Relaxed structures from a DFT study of the ligand transfer F* + Al(C2H5)3 → C2H5* + AlF(C2H5)2, which hands C2H5 to a top Hf atom (originally bonded to 5 F and 1 O) on amorphous HfO2 with 6.7 F per nm²

They can include metastable forms and reference structures, such as a clean host or a free molecule. Learned potentials proposed many of the starting structures, and made any amorphous part.

A slab (AlC6F8H21Hf28O55), relaxed in r2SCAN+rVV10 with the first 49 atoms held:
119
Lattice="11.0452 0 0 -0.3012 10.8186 0 0 0 30" pbc="T T F"
H 3.936 6.808 6
O 4.147 7.473 6.655
H 0.503 1.544 7.021
H 2.618 3.776 7.005
O 1.034 0.885 7.479
O 1.971 3.436 7.627
H 6.892 8.544 7.691
O 1.544 9.102 7.87
O 9.528 8.735 8.066
Hf 3.057 7.979 8.209
H 4.377 10.627 8.22
O 2.018 6.307 8.3
O 4.565 9.685 8.312
O 6.901 8.257 8.61
Hf -0.088 9.996 8.559
O 10.165 4.413 8.75
Hf 2.333 1.742 8.914
O 4.261 1.958 8.916
Hf 1.026 4.792 8.981
H 6.879 6.044 8.958
O 9.872 0.572 9.287
O 6.962 5.309 9.578
O 7.571 2.533 9.751
Hf 8.725 8.243 9.782
O 1.72 0.124 9.932
Hf 5.617 9.168 10.042
O 1.548 3.061 10.13
Hf 8.717 4.309 10.109
O 3.958 7.954 10.117
Hf 5.618 2.347 10.356
O 9.403 6.454 10.389
O 10.53 9.066 10.431
O 5.564 0.263 10.567
Hf 8.797 1.012 10.78
O 7.66 9.826 10.836
O 0.983 5.385 10.872
O 5.046 4.194 10.951
O 6.887 7.56 10.973
O 9.74 2.813 11.216
Hf 6.206 5.764 11.69
O 1.466 8.172 11.661
Hf 0.733 10.249 11.7
Hf -0.152 6.857 11.828
Hf 0.517 3.438 11.92
O 7.726 4.499 11.956
O 4.279 2.079 12.061
O 6.846 1.814 12.203
Hf 3.387 7.977 12.179
O 5.192 9.052 12.168
O 9.972 0.187 12.256
O 1.003 1.502 12.355
O 4.183 6.152 12.359
O 10.287 5.037 12.609
O 2.805 10.206 12.601
Hf 5.13 0.311 12.677
Hf 7.381 8.712 12.734
Hf 4.03 3.97 12.796
O 9.408 8.124 12.789
O 2.045 4.132 13.185
O 6.875 6.84 13.382
O 6.658 10.448 13.53
Hf 7.399 3.179 13.605
O 5.78 4.386 13.625
O 0.43 9.896 13.71
O 0.385 6.853 13.917
Hf 10.769 1.077 13.993
O -0.023 3.151 14.247
O 2.948 8.098 14.223
O 8.836 1.793 14.288
O 3.799 2.822 14.544
Hf 10.279 5.126 14.593
O 4.414 0.211 14.666
Hf 10.131 8.606 14.746
Hf 2.216 10.096 14.729
O 8.288 4.745 14.776
O 7.901 8.687 14.885
O 1.571 1.181 15.05
O 6.486 1.914 15.119
Hf 1.923 3.338 15.13
Hf 7.886 0.189 15.166
Hf 7.493 6.629 15.248
O 9.584 10.521 15.334
O 3.289 5.257 15.422
Hf 1.869 6.862 15.396
O 9.485 6.825 15.609
F 5.454 7.193 15.639
O 0.824 5.035 15.842
O 0.909 8.611 15.845
Hf 4.702 1.764 15.952
F 5.238 3.77 16.644
F 2.906 10.388 16.724
Hf 4.602 5.69 16.807
F 6.672 10.695 16.846
F 2.878 2.694 16.861
F 6.759 5.782 16.995
F 3.113 7.195 17.037
H 5.161 8.57 17.703
H 5.863 1.896 17.847
H 0.994 0.404 18.297
C 5.083 1.334 18.394
Al 3.16 10.815 18.474
F 4.118 5.35 18.61
H 5.723 0.529 18.776
C 5.155 8.598 18.798
C 1.731 0.735 19.044
H 1.721 1.828 18.992
H 6.025 9.198 19.076
H 4.004 3.055 19.225
H 5.341 7.586 19.179
H 3.049 8.444 19.255
C 3.848 9.191 19.344
C 4.657 2.251 19.559
H 5.522 2.697 20.054
H 4.11 1.695 20.329
C 1.28 0.276 20.438
H 3.951 9.354 20.424
H 0.955 10.005 20.519
H 0.281 0.64 20.699
H 1.959 0.632 21.219

A slab (AlC6F8H21Hf28O55), relaxed in r2SCAN+rVV10 with the first 49 atoms held:
119
Lattice="11.0452 0 0 -0.3012 10.8186 0 0 0 30" pbc="T T F"
H 3.936 6.808 6
O 4.147 7.473 6.655
H 0.503 1.544 7.021
H 2.618 3.776 7.005
O 1.034 0.885 7.479
O 1.971 3.436 7.627
H 6.892 8.544 7.691
O 1.544 9.102 7.87
O 9.528 8.735 8.066
Hf 3.057 7.979 8.209
H 4.377 10.627 8.22
O 2.018 6.307 8.3
O 4.565 9.685 8.312
O 6.901 8.257 8.61
Hf -0.088 9.996 8.559
O 10.165 4.413 8.75
Hf 2.333 1.742 8.914
O 4.261 1.958 8.916
Hf 1.026 4.792 8.981
H 6.879 6.044 8.958
O 9.872 0.572 9.287
O 6.962 5.309 9.578
O 7.571 2.533 9.751
Hf 8.725 8.243 9.782
O 1.72 0.124 9.932
Hf 5.617 9.168 10.042
O 1.548 3.061 10.13
Hf 8.717 4.309 10.109
O 3.958 7.954 10.117
Hf 5.618 2.347 10.356
O 9.403 6.454 10.389
O 10.53 9.066 10.431
O 5.564 0.263 10.567
Hf 8.797 1.012 10.78
O 7.66 9.826 10.836
O 0.983 5.385 10.872
O 5.046 4.194 10.951
O 6.887 7.56 10.973
O 9.74 2.813 11.216
Hf 6.206 5.764 11.69
O 1.466 8.172 11.661
Hf 0.733 10.249 11.7
Hf -0.152 6.857 11.828
Hf 0.517 3.438 11.92
O 7.726 4.499 11.956
O 4.279 2.079 12.061
O 6.846 1.814 12.203
Hf 3.387 7.977 12.179
O 5.192 9.052 12.168
O 9.977 0.187 12.252
O 1.009 1.502 12.352
O 4.183 6.153 12.359
O 10.283 5.034 12.605
O 2.813 10.207 12.612
Hf 5.123 0.308 12.683
Hf 7.377 8.715 12.734
Hf 4.027 3.972 12.791
O 9.406 8.128 12.783
O 2.043 4.14 13.186
O 6.884 6.838 13.376
O 6.645 10.446 13.54
Hf 7.398 3.181 13.6
O 5.779 4.385 13.619
O 0.436 9.894 13.708
O 0.377 6.849 13.912
Hf 10.777 1.077 13.989
O -0.018 3.15 14.242
O 2.942 8.093 14.223
O 8.843 1.796 14.28
O 3.798 2.839 14.543
Hf 10.27 5.122 14.589
O 4.41 0.225 14.693
Hf 10.127 8.604 14.738
Hf 2.216 10.095 14.744
O 8.28 4.742 14.782
O 7.898 8.688 14.884
O 1.573 1.176 15.051
O 6.493 1.92 15.124
Hf 1.921 3.344 15.131
Hf 7.902 0.196 15.163
Hf 7.489 6.63 15.247
O 9.591 10.521 15.322
Hf 1.856 6.858 15.391
O 3.272 5.253 15.456
O 9.481 6.823 15.602
F 5.433 7.169 15.584
O 0.809 5.031 15.841
O 0.895 8.605 15.839
Hf 4.71 1.795 15.954
F 5.224 3.795 16.667
Hf 4.591 5.725 16.827
F 2.901 10.299 16.756
F 2.863 2.653 16.858
F 6.821 10.728 16.907
F 6.747 5.821 17.008
F 3.077 7.211 17.034
H 5.406 8.561 17.526
H 5.988 1.815 17.806
C 5.162 1.332 18.366
Al 3.766 10.357 18.36
C 5 8.811 18.515
H 0.914 9.255 18.472
F 4.134 5.412 18.641
H 4.378 7.97 18.842
H 5.834 0.66 18.93
H 3.807 2.977 18.923
H 6.863 9.745 19.183
C 4.582 2.354 19.36
H 2.043 0.626 19.471
C 6.15 8.989 19.517
C 1.321 9.316 19.485
C 2.286 10.505 19.633
H 5.359 3.017 19.746
H 6.715 8.065 19.676
H 1.823 8.364 19.682
H 4.135 1.841 20.211
H 0.473 9.378 20.174
H 5.78 9.298 20.5
H 2.649 10.555 20.667

A slab (AlC6F8H21Hf28O55), relaxed in r2SCAN+rVV10 with the first 49 atoms held:
119
Lattice="11.0452 0 0 -0.3012 10.8186 0 0 0 30" pbc="T T F"
H 3.936 6.808 6
O 4.147 7.473 6.655
H 0.503 1.544 7.021
H 2.618 3.776 7.005
O 1.034 0.885 7.479
O 1.971 3.436 7.627
H 6.892 8.544 7.691
O 1.544 9.102 7.87
O 9.528 8.735 8.066
Hf 3.057 7.979 8.209
H 4.377 10.627 8.22
O 2.018 6.307 8.3
O 4.565 9.685 8.312
O 6.901 8.257 8.61
Hf -0.088 9.996 8.559
O 10.165 4.413 8.75
Hf 2.333 1.742 8.914
O 4.261 1.958 8.916
Hf 1.026 4.792 8.981
H 6.879 6.044 8.958
O 9.872 0.572 9.287
O 6.962 5.309 9.578
O 7.571 2.533 9.751
Hf 8.725 8.243 9.782
O 1.72 0.124 9.932
Hf 5.617 9.168 10.042
O 1.548 3.061 10.13
Hf 8.717 4.309 10.109
O 3.958 7.954 10.117
Hf 5.618 2.347 10.356
O 9.403 6.454 10.389
O 10.53 9.066 10.431
O 5.564 0.263 10.567
Hf 8.797 1.012 10.78
O 7.66 9.826 10.836
O 0.983 5.385 10.872
O 5.046 4.194 10.951
O 6.887 7.56 10.973
O 9.74 2.813 11.216
Hf 6.206 5.764 11.69
O 1.466 8.172 11.661
Hf 0.733 10.249 11.7
Hf -0.152 6.857 11.828
Hf 0.517 3.438 11.92
O 7.726 4.499 11.956
O 4.279 2.079 12.061
O 6.846 1.814 12.203
Hf 3.387 7.977 12.179
O 5.192 9.052 12.168
O 9.963 0.184 12.257
O 0.99 1.5 12.355
O 4.192 6.14 12.371
Hf 5.164 0.311 12.644
O 10.292 5.047 12.602
O 2.785 10.2 12.573
Hf 7.395 8.702 12.735
Hf 4.054 3.945 12.847
O 9.408 8.123 12.809
O 2.067 4.088 13.171
O 6.863 6.832 13.39
O 6.722 10.462 13.49
Hf 7.414 3.168 13.613
O 5.787 4.359 13.691
O 0.429 9.909 13.727
O 0.396 6.869 13.918
Hf 10.753 1.067 13.997
O -0.05 3.16 14.214
O 2.973 8.108 14.225
O 8.823 1.768 14.307
O 4.484 0.123 14.547
Hf 10.288 5.147 14.585
O 3.772 2.712 14.678
Hf 2.251 10.114 14.733
O 8.309 4.74 14.751
Hf 10.145 8.616 14.764
O 7.875 8.68 14.906
O 1.539 1.209 15.051
O 6.486 1.887 15.085
Hf 1.88 3.322 15.097
Hf 7.842 0.179 15.166
Hf 7.495 6.609 15.243
O 3.313 5.226 15.31
Hf 1.901 6.862 15.391
O 9.553 10.509 15.351
O 9.483 6.83 15.615
O 0.835 5.054 15.815
F 5.493 7.171 15.762
O 0.951 8.619 15.852
Hf 4.737 1.552 15.978
F 3.044 10.755 16.582
F 5.13 3.575 16.721
Hf 4.625 5.543 16.736
F 6.22 10.74 16.663
F 6.764 5.557 16.885
F 3.157 7.076 17.038
H 10.924 2.098 17.097
F 2.48 3.074 17.083
H 1.21 0.037 17.709
H 5.557 1.293 18.028
H 9.954 1.033 18.103
C 10.864 1.648 18.099
C 1.084 0.841 18.435
C 4.623 1.522 18.571
Al 2.623 2.071 18.62
F 4.263 5.329 18.584
H 10.695 2.472 18.799
H 3.858 10.239 18.959
H 4.947 2.404 19.138
H 0.926 0.345 19.402
C 4.445 0.313 19.517
H 1.844 4.171 19.77
H 5.353 0.095 20.084
C 2.413 3.305 20.14
H 3.658 0.488 20.262
H 3.369 3.733 20.458
H 0.711 2.287 21.076
C 1.681 2.709 21.351
H 2.253 1.898 21.811
H 1.498 3.449 22.135

A slab (C2F7H11Hf28O55), relaxed in r2SCAN+rVV10 with the first 49 atoms held:
103
Lattice="11.0452 0 0 -0.3012 10.8186 0 0 0 30" pbc="T T F"
H 3.936 6.808 6
O 4.147 7.473 6.655
H 0.503 1.544 7.021
H 2.618 3.776 7.005
O 1.034 0.885 7.479
O 1.971 3.436 7.627
H 6.892 8.544 7.691
O 1.544 9.102 7.87
O 9.528 8.735 8.066
Hf 3.057 7.979 8.209
H 4.377 10.627 8.22
O 2.018 6.307 8.3
O 4.565 9.685 8.312
O 6.901 8.257 8.61
Hf -0.088 9.996 8.559
O 10.165 4.413 8.75
Hf 2.333 1.742 8.914
O 4.261 1.958 8.916
Hf 1.026 4.792 8.981
H 6.879 6.044 8.958
O 9.872 0.572 9.287
O 6.962 5.309 9.578
O 7.571 2.533 9.751
Hf 8.725 8.243 9.782
O 1.72 0.124 9.932
Hf 5.617 9.168 10.042
O 1.548 3.061 10.13
Hf 8.717 4.309 10.109
O 3.958 7.954 10.117
Hf 5.618 2.347 10.356
O 9.403 6.454 10.389
O 10.53 9.066 10.431
O 5.564 0.263 10.567
Hf 8.797 1.012 10.78
O 7.66 9.826 10.836
O 0.983 5.385 10.872
O 5.046 4.194 10.951
O 6.887 7.56 10.973
O 9.74 2.813 11.216
Hf 6.206 5.764 11.69
O 1.466 8.172 11.661
Hf 0.733 10.249 11.7
Hf -0.152 6.857 11.828
Hf 0.517 3.438 11.92
O 7.726 4.499 11.956
O 4.279 2.079 12.061
O 6.846 1.814 12.203
Hf 3.387 7.977 12.179
O 5.192 9.052 12.168
O 9.942 0.186 12.272
O 0.974 1.496 12.355
O 4.18 6.144 12.36
O 10.299 5.04 12.61
O 2.767 10.194 12.584
Hf 5.16 0.323 12.651
Hf 7.389 8.705 12.744
Hf 4.037 3.96 12.815
O 9.403 8.116 12.821
O 2.05 4.092 13.188
O 6.848 6.841 13.396
O 6.704 10.459 13.515
Hf 7.39 3.179 13.609
O 5.776 4.396 13.659
O 0.411 9.893 13.732
O 0.4 6.853 13.933
Hf 10.736 1.062 14.002
O 2.975 8.085 14.23
O 8.799 1.779 14.343
O -0.042 3.143 14.256
O 3.797 2.724 14.54
O 4.446 0.106 14.553
Hf 10.301 5.13 14.596
O 8.316 4.738 14.742
Hf 10.126 8.613 14.774
Hf 2.224 10.103 14.758
O 7.866 8.673 14.92
O 1.537 1.174 15.032
O 6.404 1.903 14.976
Hf 1.919 3.304 15.132
Hf 7.789 0.227 15.185
Hf 7.493 6.603 15.248
O 3.304 5.153 15.376
Hf 1.916 6.846 15.402
O 9.517 10.516 15.363
O 9.485 6.822 15.626
Hf 4.632 1.6 15.91
O 0.846 5.023 15.85
F 5.537 7.18 15.855
O 0.959 8.607 15.864
F 3.357 0.015 16.646
F 6.447 0.17 16.734
Hf 4.671 5.475 16.745
F 5.225 3.491 16.807
F 2.87 2.636 16.872
F 6.808 5.504 16.892
F 3.201 7.072 17.011
C 4.173 5.328 18.875
H 3.097 5.263 19.062
H 4.294 7.487 19.216
H 4.626 4.413 19.275
H 5.846 6.66 19.371
C 4.77 6.567 19.56
H 4.656 6.533 20.648
